Relaxed structures: LaAuGe

The outermost plane of Au on both faces of a (11-20) film of LaAuGe was replaced by Cu, Ag or Cd. The film has 12 atoms in its cell. They relaxed, at the in-plane lattice that an earlier step gave it.

A (11-20) film of LaAuGe, about 9 Å thick (on the ordered crystal's own axes), relaxed in PBEsol:
12
Lattice="7.6581 0 0 0 4.1156 0 0 0 19.6246" pbc="T T F"
Ge 6.244 2.058 6.284
La 3.853 0 6.695
Au 1.054 2.058 6.677
Ge 2.671 2.058 8.697
Au 5.257 2.058 8.7
La 0.066 0 8.775
La 3.895 0 10.85
Au 1.428 2.058 10.925
Ge 6.5 2.058 10.927
La 0.024 0 12.929
Au 4.883 2.058 12.948
Ge 2.415 2.058 13.341

A (11-20) film of LaAuGe, about 9 Å thick (on the ordered crystal's own axes), with Cu for the outermost Au, relaxed in PBEsol:
12
Lattice="7.6581 0 0 0 4.1156 0 0 0 20.0581" pbc="T T F"
Ge 6.36 2.058 6.652
La 3.993 0 6.943
Cu 1.026 2.058 7.027
Ge 2.578 2.058 8.819
La 0.01 0 8.987
Au 5.178 2.058 8.99
La 3.839 0 11.071
Au 1.349 2.058 11.068
Ge 6.407 2.058 11.239
Cu 4.855 2.058 13.031
La 0.164 0 13.115
Ge 2.531 2.058 13.406

A (11-20) film of LaAuGe, about 9 Å thick (on the ordered crystal's own axes), with Ag for the outermost Au, relaxed in PBEsol:
12
Lattice="7.6581 0 0 0 4.1156 0 0 0 20.0581" pbc="T T F"
Ge 6.243 2.058 6.646
Ag 1.116 2.058 6.748
La 3.962 0 6.895
Ge 2.622 2.058 8.845
La 0.005 0 8.962
Au 5.197 2.058 9.018
Au 1.368 2.058 11.04
La 3.834 0 11.097
Ge 6.451 2.058 11.213
La 0.133 0 13.163
Ag 4.945 2.058 13.311
Ge 2.414 2.058 13.413

A (11-20) film of LaAuGe, about 9 Å thick (on the ordered crystal's own axes), with Cd for the outermost Au, relaxed in PBEsol:
12
Lattice="7.6581 0 0 0 4.1156 0 0 0 20.0581" pbc="T T F"
Cd 1.225 2.058 6.316
Ge 6.257 2.058 6.705
La 3.962 0 6.842
Ge 2.558 2.058 8.837
La 0.011 0 8.916
Au 5.132 2.058 9.025
Au 1.303 2.058 11.033
La 3.84 0 11.142
Ge 6.387 2.058 11.221
La 0.133 0 13.216
Ge 2.428 2.058 13.353
Cd 5.054 2.058 13.742
